Relaxed structures from a DFT study of COS adsorbed on bare cubic TaN(100), distorted

They can include metastable forms and reference structures, such as a clean host or a free molecule. Learned potentials proposed many of the starting structures, and made any amorphous part.

A slab (CN48OSTa48), relaxed in r2SCAN+rVV10 with the first 32 atoms held:
99
Lattice="12.4087 0 0 0 12.4087 0 0 0 22" pbc="T T F"
N 0 0 5
N 3.102 0 5
N 6.204 0 5
N 9.306 0 5
Ta 1.551 1.551 5
Ta 4.653 1.551 5
Ta 7.755 1.551 5
Ta 10.858 1.551 5
N 0 3.102 5
N 3.102 3.102 5
N 6.204 3.102 5
N 9.306 3.102 5
Ta 1.551 4.653 5
Ta 4.653 4.653 5
Ta 7.755 4.653 5
Ta 10.858 4.653 5
N 0 6.204 5
N 3.102 6.204 5
N 6.204 6.204 5
N 9.306 6.204 5
Ta 1.551 7.755 5
Ta 4.653 7.755 5
Ta 7.755 7.755 5
Ta 10.858 7.755 5
N 0 9.306 5
N 3.102 9.306 5
N 6.204 9.306 5
N 9.306 9.306 5
Ta 1.551 10.858 5
Ta 4.653 10.858 5
Ta 7.755 10.858 5
Ta 10.858 10.858 5
N 4.616 1.323 7.097
N 10.812 1.467 7.136
N 1.597 1.734 7.096
N 7.801 1.731 7.137
Ta 3.33 3.076 7.15
Ta 9.383 3.239 7.129
N 1.607 4.47 7.102
N 7.622 4.542 7.099
N 4.623 4.808 7.109
N 10.979 4.813 7.136
Ta 9.237 6.071 7.142
Ta 2.921 6.211 7.136
N 4.629 7.585 7.109
N 10.849 7.574 7.132
N 7.785 7.809 7.111
N 1.619 7.97 7.1
Ta 3.338 9.313 7.145
Ta 9.463 9.314 7.101
N 1.588 10.692 7.102
N 7.777 10.67 7.143
N 4.639 11.046 7.101
N 10.863 11.041 7.147
Ta 9.175 12.399 7.115
Ta 0.157 0.024 7.194
Ta 2.89 0.009 7.165
Ta 6.028 3.087 7.162
Ta 0.194 6.222 7.187
Ta 6.063 9.272 7.176
Ta 12.329 9.312 7.223
Ta 6.319 12.405 7.241
Ta 12.349 3.111 7.261
Ta 6.222 6.205 7.424
Ta 7.65 1.446 9.223
Ta 4.78 1.493 9.207
Ta 1.43 1.638 9.22
Ta 10.979 1.679 9.232
Ta 1.433 4.588 9.22
Ta 10.98 4.563 9.242
Ta 1.435 7.845 9.213
Ta 11.003 7.866 9.228
Ta 10.994 10.74 9.238
Ta 1.434 10.78 9.219
Ta 4.786 10.905 9.208
Ta 7.66 10.975 9.228
N 3.14 3.105 9.339
Ta 7.73 4.76 9.328
N 3.023 6.203 9.326
N 9.424 6.224 9.34
Ta 7.708 7.627 9.341
N 3.128 9.331 9.328
N 9.344 9.31 9.342
N 9.317 0.001 9.358
N 9.315 3.084 9.37
N 6.29 9.303 9.444
N 3.087 12.405 9.353
N 12.377 0.013 9.525
N 6.262 3.098 9.455
Ta 4.71 4.752 9.461
N 12.404 6.211 9.535
Ta 4.702 7.676 9.47
N 0.027 3.109 9.899
N 0.033 9.316 9.916
N 6.184 12.407 9.853
N 7.015 6.186 10.66
C 5.639 6.187 10.989
O 5.093 4.943 11.349
S 4.914 7.594 11.832

A slab (CN48OSTa48), relaxed in r2SCAN+rVV10 with the first 32 atoms held:
99
Lattice="12.4087 0 0 0 12.4087 0 0 0 22" pbc="T T F"
N 0 0 5
N 3.102 0 5
N 6.204 0 5
N 9.306 0 5
Ta 1.551 1.551 5
Ta 4.653 1.551 5
Ta 7.755 1.551 5
Ta 10.858 1.551 5
N 0 3.102 5
N 3.102 3.102 5
N 6.204 3.102 5
N 9.306 3.102 5
Ta 1.551 4.653 5
Ta 4.653 4.653 5
Ta 7.755 4.653 5
Ta 10.858 4.653 5
N 0 6.204 5
N 3.102 6.204 5
N 6.204 6.204 5
N 9.306 6.204 5
Ta 1.551 7.755 5
Ta 4.653 7.755 5
Ta 7.755 7.755 5
Ta 10.858 7.755 5
N 0 9.306 5
N 3.102 9.306 5
N 6.204 9.306 5
N 9.306 9.306 5
Ta 1.551 10.858 5
Ta 4.653 10.858 5
Ta 7.755 10.858 5
Ta 10.858 10.858 5
N 10.98 4.823 7.048
Ta 2.875 0.031 7.146
N 4.589 1.362 7.111
N 10.806 1.456 7.147
N 7.761 1.708 7.091
N 1.548 1.768 7.11
Ta 3.293 3.117 7.147
Ta 9.408 3.244 7.108
N 1.538 4.464 7.095
N 7.646 4.51 7.117
N 4.629 4.839 7.113
N 4.623 7.556 7.117
N 10.838 7.589 7.138
N 7.808 7.851 7.14
N 1.625 7.966 7.108
Ta 3.334 9.295 7.149
Ta 9.457 9.323 7.113
N 1.603 10.687 7.106
N 4.594 11.037 7.104
Ta 9.164 12.395 7.118
Ta 0.121 0.037 7.224
Ta 6.027 3.095 7.188
Ta 9.223 6.079 7.159
Ta 0.177 6.228 7.196
Ta 2.904 6.198 7.152
Ta 6.071 9.28 7.192
Ta 12.326 9.319 7.223
N 7.759 10.668 7.162
N 10.861 11.043 7.156
Ta 6.28 12.384 7.219
Ta 6.298 6.183 7.312
Ta 12.258 3.103 7.356
N 9.156 2.997 9.131
Ta 4.762 1.417 9.221
Ta 7.601 1.398 9.227
Ta 1.46 1.539 9.216
Ta 1.489 4.706 9.197
Ta 4.773 4.683 9.224
Ta 7.674 7.625 9.245
Ta 4.775 7.681 9.233
Ta 1.44 7.856 9.218
Ta 10.998 7.878 9.24
Ta 10.966 10.746 9.249
Ta 1.425 10.806 9.221
Ta 4.761 10.927 9.225
N 3.139 3.093 9.334
N 9.315 9.305 9.35
Ta 7.612 10.948 9.255
Ta 10.925 1.706 9.431
Ta 10.885 4.543 9.371
Ta 7.721 4.701 9.389
N 3.076 6.226 9.397
N 9.356 6.244 9.355
N 3.131 9.313 9.352
N 3.055 12.387 9.395
N 9.266 12.385 9.355
N 6.185 3.064 9.472
N 12.378 6.214 9.529
N 6.238 9.283 9.546
N 12.336 0.024 9.577
N 0.139 3.14 9.669
N 6.173 6.197 9.833
N 0.034 9.325 9.913
N 6.169 12.371 9.952
C 10.095 3.553 11.154
O 10.431 2.325 11.402
S 8.505 4.128 11.766

A slab (CN48OSTa48), relaxed in r2SCAN+rVV10 with the first 32 atoms held:
99
Lattice="12.4087 0 0 0 12.4087 0 0 0 22" pbc="T T F"
N 0 0 5
N 3.102 0 5
N 6.204 0 5
N 9.306 0 5
Ta 1.551 1.551 5
Ta 4.653 1.551 5
Ta 7.755 1.551 5
Ta 10.858 1.551 5
N 0 3.102 5
N 3.102 3.102 5
N 6.204 3.102 5
N 9.306 3.102 5
Ta 1.551 4.653 5
Ta 4.653 4.653 5
Ta 7.755 4.653 5
Ta 10.858 4.653 5
N 0 6.204 5
N 3.102 6.204 5
N 6.204 6.204 5
N 9.306 6.204 5
Ta 1.551 7.755 5
Ta 4.653 7.755 5
Ta 7.755 7.755 5
Ta 10.858 7.755 5
N 0 9.306 5
N 3.102 9.306 5
N 6.204 9.306 5
N 9.306 9.306 5
Ta 1.551 10.858 5
Ta 4.653 10.858 5
Ta 7.755 10.858 5
Ta 10.858 10.858 5
N 4.556 1.395 7.12
N 10.773 1.353 7.093
N 7.772 1.717 7.139
N 1.599 1.763 7.092
Ta 9.459 3.144 7.136
Ta 12.218 3.077 7.143
N 1.482 4.444 7.072
N 7.712 4.47 7.066
N 4.728 4.859 7.088
Ta 9.21 6.128 7.149
N 4.635 7.533 7.119
N 10.851 7.589 7.107
N 1.623 7.915 7.099
N 7.838 7.917 7.12
Ta 3.309 9.292 7.137
Ta 9.49 9.326 7.124
N 1.588 10.678 7.118
N 7.745 10.655 7.146
N 4.604 11.028 7.105
Ta 9.111 12.37 7.121
Ta 0.111 0.016 7.216
Ta 2.89 0.004 7.166
Ta 6.049 3.094 7.203
Ta 3.263 3.161 7.163
N 10.911 4.784 7.178
Ta 0.148 6.198 7.19
Ta 2.948 6.153 7.174
Ta 6.08 9.281 7.201
Ta 12.326 9.313 7.212
N 10.856 11.049 7.15
Ta 6.276 12.407 7.21
Ta 6.399 6.207 7.284
Ta 4.751 1.441 9.223
Ta 7.597 1.409 9.245
Ta 1.495 1.476 9.18
Ta 10.941 1.594 9.169
Ta 4.642 4.572 9.188
Ta 1.542 4.731 9.164
Ta 7.657 7.686 9.217
Ta 1.44 7.838 9.2
Ta 4.684 7.788 9.199
Ta 10.977 7.867 9.216
Ta 1.432 10.806 9.238
Ta 10.968 10.785 9.25
Ta 4.76 10.925 9.23
Ta 7.622 10.949 9.246
N 9.338 3.113 9.301
N 9.42 6.239 9.321
N 3.095 3.048 9.428
N 0.018 3.152 9.392
Ta 7.726 4.772 9.389
N 3.116 9.33 9.401
N 9.317 9.314 9.363
N 3.064 12.374 9.432
N 9.284 12.4 9.372
N 6.208 3.072 9.49
N 3.073 6.248 9.455
N 6.031 6.213 9.53
N 12.38 6.186 9.456
N 12.363 0 9.646
N 6.228 9.292 9.599
Ta 10.853 4.638 9.862
N 0.016 9.317 9.886
N 6.177 12.391 9.953
C 7.612 5.081 11.457
S 10.882 4.58 12.03
O 7.454 5.283 12.576

A slab (CN48OSTa48), relaxed in rev-vdW-DF2 with the first 32 atoms held:
99
Lattice="12.4534 0 0 0 12.4534 0 0 0 22.0792" pbc="T T F"
N 0 0 5.018
N 3.113 0 5.018
N 6.226 0 5.018
N 9.339 0 5.018
Ta 1.557 1.557 5.018
Ta 4.67 1.557 5.018
Ta 7.783 1.557 5.018
Ta 10.897 1.557 5.018
N 0 3.113 5.018
N 3.113 3.113 5.018
N 6.226 3.113 5.018
N 9.339 3.113 5.018
Ta 1.557 4.67 5.018
Ta 4.67 4.67 5.018
Ta 7.783 4.67 5.018
Ta 10.897 4.67 5.018
N 0 6.226 5.018
N 3.113 6.226 5.018
N 6.226 6.226 5.018
N 9.339 6.226 5.018
Ta 1.557 7.783 5.018
Ta 4.67 7.783 5.018
Ta 7.783 7.783 5.018
Ta 10.897 7.783 5.018
N 0 9.339 5.018
N 3.113 9.339 5.018
N 6.226 9.339 5.018
N 9.339 9.339 5.018
Ta 1.557 10.897 5.018
Ta 4.67 10.897 5.018
Ta 7.783 10.897 5.018
Ta 10.897 10.897 5.018
N 4.671 1.367 7.141
N 1.593 4.484 7.149
N 7.773 4.526 7.142
N 4.645 4.813 7.135
N 10.905 4.854 7.15
N 4.652 7.636 7.136
N 7.771 7.927 7.144
N 1.588 7.974 7.147
N 4.67 11.084 7.141
Ta 2.959 0 7.185
Ta 9.195 0 7.176
N 10.883 1.399 7.156
N 1.571 1.727 7.158
N 7.816 1.737 7.161
Ta 3.303 3.092 7.16
Ta 6.099 3.128 7.211
Ta 9.499 3.133 7.16
Ta 12.346 3.113 7.246
Ta 0.139 6.229 7.247
Ta 2.975 6.231 7.159
Ta 9.189 6.228 7.176
N 10.905 7.603 7.152
Ta 6.094 9.321 7.216
Ta 9.497 9.324 7.16
Ta 12.345 9.344 7.249
Ta 3.3 9.358 7.16
N 1.57 10.729 7.16
N 7.811 10.718 7.16
N 10.883 11.057 7.155
Ta 0.122 0.001 7.254
Ta 6.359 0.001 7.269
Ta 6.272 6.226 7.387
Ta 4.762 1.555 9.245
Ta 10.979 4.643 9.249
Ta 4.757 10.903 9.245
Ta 1.473 1.498 9.27
Ta 7.717 1.482 9.264
Ta 10.989 1.568 9.262
Ta 1.451 4.712 9.252
Ta 1.458 7.74 9.252
Ta 10.98 7.814 9.252
N 3.12 9.358 9.35
Ta 10.987 10.887 9.261
Ta 1.473 10.955 9.272
Ta 7.715 10.971 9.263
N 3.139 3.122 9.355
N 9.373 3.096 9.403
Ta 7.757 4.758 9.364
N 3.036 6.22 9.409
N 9.427 6.227 9.418
Ta 7.753 7.684 9.368
N 9.37 9.354 9.401
N 3.11 0.003 9.469
N 9.351 0 9.465
N 6.285 3.115 9.506
Ta 4.706 4.743 9.476
Ta 4.696 7.736 9.485
N 6.29 9.342 9.49
N 6.203 0 9.747
N 12.427 0.002 9.745
N 0.04 3.105 9.664
N 12.413 6.228 9.696
N 0.041 9.349 9.664
N 7.009 6.213 10.653
C 5.636 6.215 11
O 5.09 4.971 11.376
S 4.919 7.63 11.857

A slab (CN48OSTa48), relaxed in vdW-DF2 with the first 32 atoms held:
99
Lattice="12.7711 0 0 0 12.7711 0 0 0 22.6424" pbc="T T F"
N 0 0 5.146
N 3.193 0 5.146
N 6.385 0 5.146
N 9.578 0 5.146
Ta 1.596 1.596 5.146
Ta 4.789 1.596 5.146
Ta 7.981 1.596 5.146
Ta 11.175 1.596 5.146
N 0 3.193 5.146
N 3.193 3.193 5.146
N 6.385 3.193 5.146
N 9.578 3.193 5.146
Ta 1.596 4.789 5.146
Ta 4.789 4.789 5.146
Ta 7.981 4.789 5.146
Ta 11.175 4.789 5.146
N 0 6.385 5.146
N 3.193 6.385 5.146
N 6.385 6.385 5.146
N 9.578 6.385 5.146
Ta 1.596 7.981 5.146
Ta 4.789 7.981 5.146
Ta 7.981 7.981 5.146
Ta 11.175 7.981 5.146
N 0 9.578 5.146
N 3.193 9.578 5.146
N 6.385 9.578 5.146
N 9.578 9.578 5.146
Ta 1.596 11.175 5.146
Ta 4.789 11.175 5.146
Ta 7.981 11.175 5.146
Ta 11.175 11.175 5.146
N 4.738 1.389 7.325
N 1.659 1.805 7.321
Ta 9.63 3.367 7.334
N 1.649 4.637 7.334
N 7.831 4.706 7.3
N 4.765 4.947 7.321
Ta 2.993 6.404 7.345
N 4.765 7.784 7.309
N 11.129 7.897 7.338
N 8.009 8.022 7.309
N 1.672 8.194 7.322
Ta 9.65 9.722 7.323
N 1.654 11.019 7.334
N 4.76 11.348 7.333
Ta 9.531 12.645 7.339
Ta 0.202 0.04 7.411
Ta 2.96 0.022 7.381
N 11.135 1.532 7.355
N 8.05 1.696 7.357
Ta 3.444 3.177 7.365
Ta 6.201 3.168 7.374
N 11.306 4.936 7.383
Ta 9.53 6.21 7.358
Ta 0.2 6.429 7.397
Ta 6.204 9.531 7.392
Ta 3.454 9.569 7.368
N 7.897 11.033 7.381
N 11.282 11.331 7.393
Ta 6.448 0.001 7.522
Ta 12.737 3.212 7.521
Ta 12.74 9.594 7.504
Ta 6.383 6.387 7.695
Ta 4.971 1.48 9.55
Ta 7.868 1.456 9.537
Ta 1.457 1.728 9.545
Ta 11.321 1.754 9.538
Ta 1.447 4.698 9.545
Ta 1.435 8.104 9.538
Ta 11.319 8.13 9.524
Ta 4.96 11.282 9.544
N 3.21 0.006 9.589
N 9.588 0.009 9.608
N 3.218 3.225 9.574
N 9.617 3.186 9.605
Ta 11.331 4.67 9.572
Ta 7.934 4.928 9.649
N 3.127 6.386 9.573
N 9.671 6.419 9.574
Ta 7.902 7.847 9.645
N 3.198 9.594 9.576
N 9.626 9.594 9.596
Ta 11.337 11.04 9.573
Ta 1.462 11.065 9.552
Ta 7.862 11.328 9.57
N 6.457 3.18 9.705
N 6.471 9.587 9.711
N 12.751 0.022 9.784
Ta 4.839 4.907 9.785
N 12.755 6.404 9.782
Ta 4.82 7.891 9.803
N 6.389 0.003 10.287
N 0.028 3.198 10.282
N 0.026 9.589 10.288
N 7.206 6.381 10.992
C 5.823 6.383 11.334
O 5.266 5.104 11.696
S 5.08 7.802 12.202
